Relaxed structures from a DFT study of CHOH adsorbed on Rh(211) precovered with 1.7 hfac per nm²

They can include metastable forms and reference structures, such as a clean host or a free molecule. Learned potentials proposed many of the starting structures, and made any amorphous part.

A slab (C16F18H5O7Rh120), relaxed in rev-vdW-DF2 with the first 60 atoms held:
166
Lattice="13.4753 0 0 -2.6951 13.2031 0 0 0 27.5" pbc="T T F"
Rh 6.738 0 6
Rh -0.27 1.32 6
Rh 6.199 2.641 6
Rh -0.808 3.961 6
Rh 5.66 5.281 6
Rh -1.347 6.601 6
Rh 5.121 7.922 6
Rh -1.887 9.242 6
Rh 4.582 10.562 6
Rh -2.426 11.883 6
Rh 2.156 0.44 6.778
Rh 8.624 1.76 6.778
Rh 1.617 3.081 6.778
Rh 8.085 4.401 6.778
Rh 1.078 5.721 6.778
Rh 7.546 7.042 6.778
Rh 0.539 8.362 6.778
Rh 7.007 9.682 6.778
Rh 0 11.002 6.778
Rh 6.468 12.323 6.778
Rh 11.05 0.88 7.556
Rh 4.043 2.2 7.556
Rh 10.511 3.521 7.556
Rh 3.504 4.841 7.556
Rh 9.972 6.161 7.556
Rh 2.965 7.482 7.556
Rh 9.433 8.802 7.556
Rh 2.426 10.122 7.556
Rh 8.894 11.443 7.556
Rh 1.887 12.763 7.556
Rh 0 0 8.334
Rh 6.468 1.32 8.334
Rh -0.539 2.641 8.334
Rh 5.929 3.961 8.334
Rh -1.078 5.281 8.334
Rh 5.39 6.601 8.334
Rh -1.617 7.922 8.334
Rh 4.851 9.242 8.334
Rh -2.156 10.562 8.334
Rh 4.312 11.883 8.334
Rh 8.894 0.44 9.112
Rh 1.887 1.76 9.112
Rh 8.355 3.081 9.112
Rh 1.347 4.401 9.112
Rh 7.816 5.721 9.112
Rh 0.808 7.042 9.112
Rh 7.277 8.362 9.112
Rh 0.27 9.682 9.112
Rh 6.738 11.002 9.112
Rh -0.269 12.323 9.112
Rh 4.312 0.88 9.89
Rh 10.78 2.2 9.89
Rh 3.773 3.521 9.89
Rh 10.241 4.841 9.89
Rh 3.234 6.161 9.89
Rh 9.702 7.482 9.89
Rh 2.695 8.802 9.89
Rh 9.163 10.122 9.89
Rh 2.156 11.443 9.89
Rh 8.624 12.763 9.89
Rh 13.189 1.319 10.647
Rh 6.179 2.634 10.649
Rh 5.106 7.918 10.649
Rh 4.564 10.557 10.646
Rh 11.025 11.877 10.645
Rh 4.018 13.2 10.65
Rh 12.646 3.959 10.653
Rh 5.638 5.276 10.652
Rh 12.099 6.596 10.662
Rh 11.57 9.233 10.651
Rh 2.131 0.429 11.399
Rh 8.601 1.757 11.395
Rh 1.601 3.087 11.393
Rh 8.059 4.395 11.401
Rh 1.05 5.718 11.402
Rh 7.518 7.038 11.427
Rh 0.516 8.356 11.397
Rh 6.99 9.666 11.418
Rh -0.031 10.992 11.402
Rh 6.446 12.312 11.396
Rh 11.055 0.878 12.175
Rh 4.043 2.201 12.186
Rh 10.517 3.524 12.216
Rh 3.508 4.874 12.211
Rh 2.959 7.493 12.184
Rh 9.434 8.787 12.195
Rh 2.421 10.121 12.193
Rh 8.908 11.443 12.219
Rh 1.898 12.735 12.205
Rh 9.973 6.143 12.251
Rh 0.013 0.001 13.015
Rh 6.471 1.31 13.026
Rh -0.518 2.652 13.011
Rh 5.91 3.955 13.016
Rh -1.077 5.275 13.028
Rh 5.381 6.599 13.014
Rh -1.598 7.924 13.029
Rh 4.86 9.254 12.992
Rh -2.154 10.562 13.008
Rh 4.32 11.879 13.015
Rh 8.861 0.423 13.681
Rh 1.851 1.757 13.678
Rh 8.308 3.071 13.688
Rh 1.353 4.42 13.706
Rh 7.782 5.677 13.687
Rh 0.781 7.032 13.698
Rh 0.254 9.68 13.695
Rh 6.756 11.022 13.689
Rh -0.284 12.318 13.699
Rh 7.252 8.362 13.764
Rh 9.165 10.12 14.444
Rh 4.244 0.909 14.475
Rh 10.747 2.167 14.455
Rh 3.73 3.471 14.478
Rh 10.19 4.802 14.482
Rh 3.202 6.17 14.494
Rh 9.649 7.457 14.511
Rh 2.706 8.819 14.486
Rh 2.107 11.438 14.459
Rh 8.593 12.77 14.461
O 6.782 8.142 15.838
C 4.496 2.294 15.956
H 4.92 8.877 16.123
H 5.545 2.496 16.23
C 3.88 9.208 16.21
O 11.841 0.257 16.266
C 11.602 1.561 16.297
O 3.476 6.836 16.367
C 9.834 8.481 16.418
O 9.43 9.737 16.384
O 2.842 11.395 16.404
F 0.491 1.853 16.511
C 10.204 1.999 16.506
C 8.933 7.328 16.534
C 2.985 8.069 16.465
F -1.358 9.137 16.491
F -0.728 3.668 16.611
O 10.009 4.41 16.555
C 7.513 7.532 16.647
C 3.753 10.576 16.674
H 9.563 1.158 16.799
H 2.826 1.983 16.875
C 12.766 2.354 16.914
F 11.669 7.037 16.949
C 9.774 3.268 17.026
F 6.112 10.81 17.026
O 3.769 2.15 17.089
H 9.333 6.489 17.11
C 11.217 8.308 17.059
F 0.903 7.222 17.225
C 1.842 8.155 17.477
F 1.25 9.368 17.491
F 6.417 5.662 17.596
C 4.902 11.127 17.556
F 4.84 12.464 17.672
F 7.573 2.911 17.828
C 6.792 6.934 17.881
F 5.698 7.641 18.2
F 12.726 2.247 18.264
C 8.835 3.209 18.25
F 11.16 8.608 18.379
F 2.327 7.925 18.723
F 4.838 10.584 18.791
F 8.798 4.377 18.903
F 7.604 6.909 18.954
F 9.214 2.245 19.113

A slab (C16F18H5O7Rh120), relaxed in rev-vdW-DF2 with the first 60 atoms held:
166
Lattice="13.4753 0 0 -2.6951 13.2031 0 0 0 27.5" pbc="T T F"
Rh 6.738 0 6
Rh -0.27 1.32 6
Rh 6.199 2.641 6
Rh -0.808 3.961 6
Rh 5.66 5.281 6
Rh -1.347 6.601 6
Rh 5.121 7.922 6
Rh -1.887 9.242 6
Rh 4.582 10.562 6
Rh -2.426 11.883 6
Rh 2.156 0.44 6.778
Rh 8.624 1.76 6.778
Rh 1.617 3.081 6.778
Rh 8.085 4.401 6.778
Rh 1.078 5.721 6.778
Rh 7.546 7.042 6.778
Rh 0.539 8.362 6.778
Rh 7.007 9.682 6.778
Rh 0 11.002 6.778
Rh 6.468 12.323 6.778
Rh 11.05 0.88 7.556
Rh 4.043 2.2 7.556
Rh 10.511 3.521 7.556
Rh 3.504 4.841 7.556
Rh 9.972 6.161 7.556
Rh 2.965 7.482 7.556
Rh 9.433 8.802 7.556
Rh 2.426 10.122 7.556
Rh 8.894 11.443 7.556
Rh 1.887 12.763 7.556
Rh 0 0 8.334
Rh 6.468 1.32 8.334
Rh -0.539 2.641 8.334
Rh 5.929 3.961 8.334
Rh -1.078 5.281 8.334
Rh 5.39 6.601 8.334
Rh -1.617 7.922 8.334
Rh 4.851 9.242 8.334
Rh -2.156 10.562 8.334
Rh 4.312 11.883 8.334
Rh 8.894 0.44 9.112
Rh 1.887 1.76 9.112
Rh 8.355 3.081 9.112
Rh 1.347 4.401 9.112
Rh 7.816 5.721 9.112
Rh 0.808 7.042 9.112
Rh 7.277 8.362 9.112
Rh 0.27 9.682 9.112
Rh 6.738 11.002 9.112
Rh -0.269 12.323 9.112
Rh 4.312 0.88 9.89
Rh 10.78 2.2 9.89
Rh 3.773 3.521 9.89
Rh 10.241 4.841 9.89
Rh 3.234 6.161 9.89
Rh 9.702 7.482 9.89
Rh 2.695 8.802 9.89
Rh 9.163 10.122 9.89
Rh 2.156 11.443 9.89
Rh 8.624 12.763 9.89
Rh 6.179 2.635 10.646
Rh 5.638 5.276 10.649
Rh 5.104 7.918 10.648
Rh 4.564 10.557 10.645
Rh 4.016 13.199 10.646
Rh 13.191 1.317 10.651
Rh 12.646 3.957 10.652
Rh 12.101 6.598 10.656
Rh 11.57 9.235 10.651
Rh 11.025 11.878 10.652
Rh 2.13 0.426 11.405
Rh 8.6 1.756 11.392
Rh 1.602 3.083 11.397
Rh 8.061 4.4 11.394
Rh 1.05 5.715 11.401
Rh 7.519 7.043 11.424
Rh 0.515 8.356 11.401
Rh 6.992 9.668 11.416
Rh -0.029 10.993 11.404
Rh 6.444 12.315 11.399
Rh 11.051 0.884 12.18
Rh 4.044 2.199 12.185
Rh 10.508 3.522 12.205
Rh 3.513 4.867 12.21
Rh 9.975 6.154 12.245
Rh 2.962 7.487 12.182
Rh 9.431 8.795 12.201
Rh 2.42 10.116 12.199
Rh 8.894 11.454 12.227
Rh 1.896 12.73 12.211
Rh -0.002 0.002 13.036
Rh 6.471 1.315 13.018
Rh -0.514 2.651 13.012
Rh 5.922 3.956 13.012
Rh -1.078 5.281 13.017
Rh 5.386 6.6 13.009
Rh -1.597 7.929 13.03
Rh 4.861 9.252 12.999
Rh -2.157 10.561 13.008
Rh 4.311 11.879 13.01
Rh 8.854 0.431 13.676
Rh 1.855 1.754 13.689
Rh 8.32 3.075 13.679
Rh 1.351 4.415 13.706
Rh 7.792 5.684 13.686
Rh 0.781 7.028 13.695
Rh 0.255 9.682 13.699
Rh 6.727 11.017 13.681
Rh -0.283 12.316 13.707
Rh 7.26 8.357 13.767
Rh 9.166 10.142 14.436
Rh 4.258 0.905 14.47
Rh 10.77 2.201 14.462
Rh 3.745 3.466 14.473
Rh 10.2 4.804 14.471
Rh 3.198 6.154 14.48
Rh 9.67 7.469 14.501
Rh 2.707 8.802 14.481
Rh 2.133 11.433 14.472
Rh 8.579 12.78 14.473
C 4.635 2.311 15.903
O 6.804 8.012 15.851
H 5.701 2.518 16.099
H 4.898 8.811 16.153
C 3.847 9.131 16.218
O 10.848 0.084 16.378
C 10.501 1.365 16.402
C 11.579 2.372 16.413
O 3.464 6.757 16.37
C 9.694 8.688 16.435
O 9.066 9.844 16.409
O 2.866 11.336 16.44
O 10.757 4.653 16.49
C 7.595 7.294 16.526
C 2.965 7.985 16.456
F -1.68 9.816 16.501
F 8.193 0.798 16.576
H 12.559 1.9 16.556
F 6.276 5.304 16.599
C 9.022 7.404 16.578
F 11.821 7.641 16.771
C 3.69 10.464 16.784
H 3.039 2.019 16.939
C 11.519 3.735 16.882
C 11.115 8.767 17.01
C 9.162 1.581 17.117
O 3.991 2.194 17.09
F 8.722 2.861 17.061
H 9.557 6.628 17.13
F 0.921 7.053 17.2
F 5.929 11.078 17.223
F 0.335 4.163 17.317
F 1.1 9.234 17.314
C 6.901 6.213 17.39
C 1.778 8.066 17.417
C 4.74 10.871 17.845
C 12.591 4.125 17.925
F 7.772 5.543 18.174
F 5.976 6.789 18.18
F 9.275 1.246 18.42
F 11.057 8.934 18.355
F 12.349 5.316 18.476
F 4.392 11.985 18.495
F 2.218 7.968 18.697
F 4.91 9.877 18.744
F 12.658 3.197 18.908

A slab (C16F18H5O7Rh120), relaxed in rev-vdW-DF2 with the first 60 atoms held:
166
Lattice="13.4753 0 0 -2.6951 13.2031 0 0 0 27.5" pbc="T T F"
Rh 6.738 0 6
Rh -0.27 1.32 6
Rh 6.199 2.641 6
Rh -0.808 3.961 6
Rh 5.66 5.281 6
Rh -1.347 6.601 6
Rh 5.121 7.922 6
Rh -1.887 9.242 6
Rh 4.582 10.562 6
Rh -2.426 11.883 6
Rh 2.156 0.44 6.778
Rh 8.624 1.76 6.778
Rh 1.617 3.081 6.778
Rh 8.085 4.401 6.778
Rh 1.078 5.721 6.778
Rh 7.546 7.042 6.778
Rh 0.539 8.362 6.778
Rh 7.007 9.682 6.778
Rh 0 11.002 6.778
Rh 6.468 12.323 6.778
Rh 11.05 0.88 7.556
Rh 4.043 2.2 7.556
Rh 10.511 3.521 7.556
Rh 3.504 4.841 7.556
Rh 9.972 6.161 7.556
Rh 2.965 7.482 7.556
Rh 9.433 8.802 7.556
Rh 2.426 10.122 7.556
Rh 8.894 11.443 7.556
Rh 1.887 12.763 7.556
Rh 0 0 8.334
Rh 6.468 1.32 8.334
Rh -0.539 2.641 8.334
Rh 5.929 3.961 8.334
Rh -1.078 5.281 8.334
Rh 5.39 6.601 8.334
Rh -1.617 7.922 8.334
Rh 4.851 9.242 8.334
Rh -2.156 10.562 8.334
Rh 4.312 11.883 8.334
Rh 8.894 0.44 9.112
Rh 1.887 1.76 9.112
Rh 8.355 3.081 9.112
Rh 1.347 4.401 9.112
Rh 7.816 5.721 9.112
Rh 0.808 7.042 9.112
Rh 7.277 8.362 9.112
Rh 0.27 9.682 9.112
Rh 6.738 11.002 9.112
Rh -0.269 12.323 9.112
Rh 4.312 0.88 9.89
Rh 10.78 2.2 9.89
Rh 3.773 3.521 9.89
Rh 10.241 4.841 9.89
Rh 3.234 6.161 9.89
Rh 9.702 7.482 9.89
Rh 2.695 8.802 9.89
Rh 9.163 10.122 9.89
Rh 2.156 11.443 9.89
Rh 8.624 12.763 9.89
Rh 13.189 1.319 10.647
Rh 6.179 2.635 10.649
Rh 5.106 7.918 10.649
Rh 4.563 10.557 10.646
Rh 11.025 11.877 10.645
Rh 4.018 13.2 10.65
Rh 12.646 3.959 10.653
Rh 5.638 5.276 10.652
Rh 12.099 6.596 10.662
Rh 11.57 9.233 10.651
Rh 2.131 0.429 11.399
Rh 8.601 1.757 11.395
Rh 1.601 3.087 11.393
Rh 8.059 4.395 11.401
Rh 1.05 5.718 11.402
Rh 7.518 7.038 11.427
Rh 0.516 8.356 11.397
Rh 6.99 9.667 11.418
Rh -0.031 10.992 11.402
Rh 6.446 12.312 11.396
Rh 11.055 0.878 12.175
Rh 4.043 2.201 12.186
Rh 10.517 3.524 12.216
Rh 3.508 4.874 12.21
Rh 2.959 7.493 12.184
Rh 9.434 8.787 12.195
Rh 2.421 10.121 12.194
Rh 8.908 11.443 12.219
Rh 1.898 12.734 12.205
Rh 9.973 6.143 12.251
Rh 0.012 0.001 13.015
Rh 6.471 1.31 13.026
Rh -0.518 2.651 13.011
Rh 5.91 3.955 13.017
Rh -1.077 5.275 13.028
Rh 5.381 6.599 13.014
Rh -1.598 7.924 13.029
Rh 4.86 9.254 12.993
Rh -2.154 10.562 13.008
Rh 4.32 11.88 13.015
Rh 8.861 0.423 13.681
Rh 1.85 1.757 13.678
Rh 8.308 3.071 13.688
Rh 1.353 4.419 13.706
Rh 7.782 5.677 13.687
Rh 0.781 7.032 13.697
Rh 0.254 9.68 13.695
Rh 6.756 11.022 13.689
Rh -0.283 12.318 13.699
Rh 7.252 8.362 13.764
Rh 9.165 10.12 14.444
Rh 4.243 0.908 14.475
Rh 10.747 2.168 14.455
Rh 3.73 3.47 14.479
Rh 10.189 4.802 14.482
Rh 3.202 6.17 14.493
Rh 9.648 7.457 14.511
Rh 2.705 8.819 14.486
Rh 2.109 11.439 14.459
Rh 8.593 12.771 14.461
O 6.78 8.143 15.839
C 4.488 2.292 15.959
H 4.916 8.876 16.127
H 5.536 2.493 16.24
C 3.875 9.205 16.211
O 11.838 0.257 16.267
C 11.6 1.561 16.298
O 3.471 6.833 16.367
C 9.831 8.482 16.419
O 9.426 9.738 16.385
O 2.844 11.395 16.404
F 0.489 1.854 16.508
C 10.203 2.001 16.506
C 8.932 7.328 16.534
C 2.98 8.066 16.465
F -1.361 9.138 16.492
F -0.731 3.667 16.616
O 10.008 4.412 16.556
C 7.511 7.529 16.646
C 3.746 10.572 16.683
H 9.561 1.161 16.798
H 2.813 1.983 16.87
C 12.764 2.353 16.914
C 9.777 3.271 17.028
F 11.665 7.039 16.953
F 6.101 10.823 17.039
O 3.755 2.149 17.088
H 9.332 6.49 17.11
C 11.214 8.31 17.061
F 0.895 7.223 17.218
C 1.837 8.152 17.475
F 1.248 9.367 17.492
F 6.429 5.646 17.584
C 4.889 11.11 17.582
F 4.812 12.442 17.738
F 7.588 2.894 17.855
C 6.79 6.921 17.874
F 5.688 7.616 18.19
F 12.727 2.241 18.264
C 8.85 3.211 18.262
F 11.156 8.612 18.38
F 2.317 7.916 18.721
F 4.833 10.529 18.799
F 8.807 4.382 18.908
F 7.598 6.901 18.951
F 9.25 2.257 19.128

A slab (C16F18H5O7Rh120), relaxed in rev-vdW-DF2 with the first 60 atoms held:
166
Lattice="13.4753 0 0 -2.6951 13.2031 0 0 0 27.5" pbc="T T F"
Rh 6.738 0 6
Rh -0.27 1.32 6
Rh 6.199 2.641 6
Rh -0.808 3.961 6
Rh 5.66 5.281 6
Rh -1.347 6.601 6
Rh 5.121 7.922 6
Rh -1.887 9.242 6
Rh 4.582 10.562 6
Rh -2.426 11.883 6
Rh 2.156 0.44 6.778
Rh 8.624 1.76 6.778
Rh 1.617 3.081 6.778
Rh 8.085 4.401 6.778
Rh 1.078 5.721 6.778
Rh 7.546 7.042 6.778
Rh 0.539 8.362 6.778
Rh 7.007 9.682 6.778
Rh 0 11.002 6.778
Rh 6.468 12.323 6.778
Rh 11.05 0.88 7.556
Rh 4.043 2.2 7.556
Rh 10.511 3.521 7.556
Rh 3.504 4.841 7.556
Rh 9.972 6.161 7.556
Rh 2.965 7.482 7.556
Rh 9.433 8.802 7.556
Rh 2.426 10.122 7.556
Rh 8.894 11.443 7.556
Rh 1.887 12.763 7.556
Rh 0 0 8.334
Rh 6.468 1.32 8.334
Rh -0.539 2.641 8.334
Rh 5.929 3.961 8.334
Rh -1.078 5.281 8.334
Rh 5.39 6.601 8.334
Rh -1.617 7.922 8.334
Rh 4.851 9.242 8.334
Rh -2.156 10.562 8.334
Rh 4.312 11.883 8.334
Rh 8.894 0.44 9.112
Rh 1.887 1.76 9.112
Rh 8.355 3.081 9.112
Rh 1.347 4.401 9.112
Rh 7.816 5.721 9.112
Rh 0.808 7.042 9.112
Rh 7.277 8.362 9.112
Rh 0.27 9.682 9.112
Rh 6.738 11.002 9.112
Rh -0.269 12.323 9.112
Rh 4.312 0.88 9.89
Rh 10.78 2.2 9.89
Rh 3.773 3.521 9.89
Rh 10.241 4.841 9.89
Rh 3.234 6.161 9.89
Rh 9.702 7.482 9.89
Rh 2.695 8.802 9.89
Rh 9.163 10.122 9.89
Rh 2.156 11.443 9.89
Rh 8.624 12.763 9.89
Rh 12.646 3.958 10.647
Rh 11.03 11.882 10.648
Rh 13.186 1.316 10.653
Rh 6.178 2.639 10.65
Rh 5.636 5.277 10.655
Rh 12.108 6.6 10.651
Rh 5.102 7.927 10.652
Rh 11.562 9.236 10.651
Rh 4.565 10.563 10.66
Rh 4.018 13.198 10.656
Rh 2.14 0.428 11.392
Rh 8.597 1.751 11.392
Rh 1.589 3.084 11.399
Rh 8.06 4.401 11.394
Rh 1.059 5.717 11.389
Rh 7.517 7.044 11.406
Rh 0.515 8.358 11.395
Rh 6.988 9.691 11.416
Rh -0.031 10.993 11.403
Rh 6.446 12.314 11.421
Rh 11.055 0.891 12.224
Rh 4.044 2.198 12.187
Rh 10.511 3.52 12.179
Rh 3.508 4.865 12.208
Rh 9.976 6.161 12.205
Rh 2.966 7.489 12.184
Rh 9.433 8.791 12.233
Rh 2.432 10.114 12.216
Rh 8.885 11.449 12.193
Rh 1.901 12.726 12.218
Rh 0.018 0.003 13.019
Rh 6.459 1.318 13.019
Rh -0.532 2.642 13.02
Rh 5.928 3.972 13.029
Rh -1.073 5.277 13.007
Rh 5.374 6.614 13.021
Rh -1.606 7.918 13.026
Rh 4.861 9.249 13.021
Rh 11.307 10.563 13.007
Rh 4.32 11.886 13.023
Rh 8.879 0.484 13.687
Rh 1.85 1.751 13.682
Rh 8.311 3.074 13.676
Rh 1.344 4.402 13.7
Rh 7.768 5.731 13.686
Rh 0.772 7.019 13.674
Rh 7.274 8.363 13.694
Rh 0.226 9.688 13.685
Rh -0.291 12.322 13.697
Rh 6.726 11.016 13.775
Rh 4.246 0.903 14.472
Rh 10.733 2.231 14.469
Rh 3.735 3.463 14.477
Rh 10.179 4.819 14.458
Rh 3.173 6.152 14.476
Rh 9.686 7.465 14.461
Rh 2.623 8.764 14.49
Rh 9.155 10.121 14.459
Rh 2.105 11.431 14.475
Rh 8.639 12.784 14.488
C 4.549 2.288 15.938
O 6.255 11.232 15.851
H 5.603 2.502 16.188
O 11.143 2.913 16.327
C 10.946 4.229 16.339
O 3.321 6.744 16.383
C 3.179 8.064 16.438
O 9.191 10.574 16.401
C 9.204 11.896 16.43
F -0.161 4.469 16.516
C 9.563 4.713 16.515
O 9.449 7.14 16.506
C 1.823 8.641 16.46
O 1.752 11.067 16.508
F -1.879 11.894 16.46
C 6.672 12.255 16.46
H 1.059 7.87 16.633
F 5.525 8.473 16.563
C 8.023 12.733 16.566
F 12.142 6.308 16.66
F 4.374 12.899 16.731
H 8.882 3.895 16.78
F 13.308 0.604 16.869
H 2.91 1.952 16.893
C 12.141 4.984 16.943
C 9.105 6.011 16.941
C 1.443 9.948 16.972
C 10.506 12.464 17.023
H 10.854 0.49 17.07
O 3.85 2.146 17.09
C 4.35 8.711 17.185
F 8.573 1.162 17.328
F 4.198 10.044 17.327
C 5.598 13.036 17.267
F 6.829 5.535 17.387
F -0.698 9.382 17.815
C 7.961 6.006 17.984
C 0.482 9.944 18.184
F 12.113 4.862 18.294
F 4.433 8.179 18.428
F 10.555 12.205 18.351
F 7.713 7.226 18.461
F 5.564 12.568 18.535
F 0.246 11.175 18.644
F 8.25 5.182 19.017
F 1 9.197 19.186

A slab (C15F18H3O6Rh120), relaxed in rev-vdW-DF2 with the first 60 atoms held:
162
Lattice="13.4753 0 0 -2.6951 13.2031 0 0 0 27.5" pbc="T T F"
Rh 6.738 0 6
Rh -0.27 1.32 6
Rh 6.199 2.641 6
Rh -0.808 3.961 6
Rh 5.66 5.281 6
Rh -1.347 6.601 6
Rh 5.121 7.922 6
Rh -1.887 9.242 6
Rh 4.582 10.562 6
Rh -2.426 11.883 6
Rh 2.156 0.44 6.778
Rh 8.624 1.76 6.778
Rh 1.617 3.081 6.778
Rh 8.085 4.401 6.778
Rh 1.078 5.721 6.778
Rh 7.546 7.042 6.778
Rh 0.539 8.362 6.778
Rh 7.007 9.682 6.778
Rh 0 11.002 6.778
Rh 6.468 12.323 6.778
Rh 11.05 0.88 7.556
Rh 4.043 2.2 7.556
Rh 10.511 3.521 7.556
Rh 3.504 4.841 7.556
Rh 9.972 6.161 7.556
Rh 2.965 7.482 7.556
Rh 9.433 8.802 7.556
Rh 2.426 10.122 7.556
Rh 8.894 11.443 7.556
Rh 1.887 12.763 7.556
Rh 0 0 8.334
Rh 6.468 1.32 8.334
Rh -0.539 2.641 8.334
Rh 5.929 3.961 8.334
Rh -1.078 5.281 8.334
Rh 5.39 6.601 8.334
Rh -1.617 7.922 8.334
Rh 4.851 9.242 8.334
Rh -2.156 10.562 8.334
Rh 4.312 11.883 8.334
Rh 8.894 0.44 9.112
Rh 1.887 1.76 9.112
Rh 8.355 3.081 9.112
Rh 1.347 4.401 9.112
Rh 7.816 5.721 9.112
Rh 0.808 7.042 9.112
Rh 7.277 8.362 9.112
Rh 0.27 9.682 9.112
Rh 6.738 11.002 9.112
Rh -0.269 12.323 9.112
Rh 4.312 0.88 9.89
Rh 10.78 2.2 9.89
Rh 3.773 3.521 9.89
Rh 10.241 4.841 9.89
Rh 3.234 6.161 9.89
Rh 9.702 7.482 9.89
Rh 2.695 8.802 9.89
Rh 9.163 10.122 9.89
Rh 2.156 11.443 9.89
Rh 8.624 12.763 9.89
Rh 6.176 2.639 10.649
Rh 12.645 3.957 10.647
Rh 11.03 11.883 10.647
Rh 13.184 1.315 10.654
Rh 5.637 5.277 10.655
Rh 12.106 6.599 10.652
Rh 5.104 7.927 10.653
Rh 11.561 9.235 10.651
Rh 4.566 10.564 10.661
Rh 4.017 13.198 10.658
Rh 2.137 0.431 11.39
Rh 8.597 1.751 11.393
Rh 1.588 3.08 11.398
Rh 8.06 4.4 11.395
Rh 1.058 5.72 11.386
Rh 7.518 7.044 11.405
Rh 0.515 8.358 11.394
Rh 6.99 9.692 11.416
Rh -0.031 10.99 11.4
Rh 6.447 12.316 11.419
Rh 11.056 0.891 12.225
Rh 4.042 2.197 12.184
Rh 10.511 3.52 12.181
Rh 3.502 4.863 12.207
Rh 9.974 6.162 12.204
Rh 2.967 7.491 12.181
Rh 9.432 8.79 12.232
Rh 2.435 10.112 12.214
Rh 8.888 11.45 12.195
Rh 1.894 12.726 12.222
Rh 0.018 0.005 13.017
Rh 6.46 1.323 13.027
Rh -0.532 2.641 13.017
Rh 5.93 3.969 13.036
Rh -1.069 5.276 13.01
Rh 5.376 6.614 13.021
Rh -1.604 7.918 13.027
Rh 4.862 9.25 13.022
Rh 11.309 10.565 13.007
Rh 4.323 11.887 13.023
Rh 8.881 0.485 13.688
Rh 1.874 1.756 13.689
Rh 8.309 3.074 13.678
Rh 1.35 4.401 13.693
Rh 7.768 5.731 13.686
Rh 0.775 7.02 13.673
Rh 7.274 8.362 13.694
Rh 0.229 9.687 13.683
Rh -0.288 12.327 13.691
Rh 6.728 11.016 13.774
Rh 4.252 0.881 14.418
Rh 3.729 3.487 14.417
Rh 10.732 2.232 14.471
Rh 10.178 4.821 14.458
Rh 3.176 6.15 14.478
Rh 9.687 7.467 14.458
Rh 2.626 8.765 14.488
Rh 9.157 10.121 14.457
Rh 2.102 11.432 14.475
Rh 8.638 12.783 14.488
O 6.25 11.23 15.848
O 11.128 2.912 16.33
C 10.939 4.229 16.341
O 3.323 6.745 16.38
C 3.18 8.064 16.434
O 9.184 10.562 16.401
F -1.884 11.884 16.445
C 9.2 11.883 16.433
F -0.167 4.458 16.512
C 9.559 4.724 16.513
O 9.462 7.151 16.505
C 1.823 8.639 16.455
O 1.749 11.065 16.504
C 6.67 12.249 16.461
H 1.061 7.867 16.63
F 5.526 8.475 16.567
C 8.022 12.723 16.565
F 12.146 6.303 16.654
F 4.375 12.896 16.736
H 8.87 3.914 16.778
F 13.299 0.59 16.868
C 12.14 4.979 16.942
C 9.12 6.027 16.949
C 1.442 9.945 16.968
C 10.505 12.452 17.018
H 10.856 0.479 17.072
C 4.349 8.711 17.186
F 8.58 1.153 17.335
F 4.195 10.043 17.329
C 5.6 13.03 17.271
F 6.842 5.611 17.436
F -0.699 9.38 17.81
C 7.998 6.037 18.017
C 0.482 9.939 18.182
F 12.113 4.861 18.292
F 10.562 12.184 18.345
F 4.428 8.178 18.428
F 7.799 7.256 18.52
F 5.566 12.558 18.538
F 0.249 11.168 18.647
F 8.285 5.187 19.029
F 1 9.186 19.179
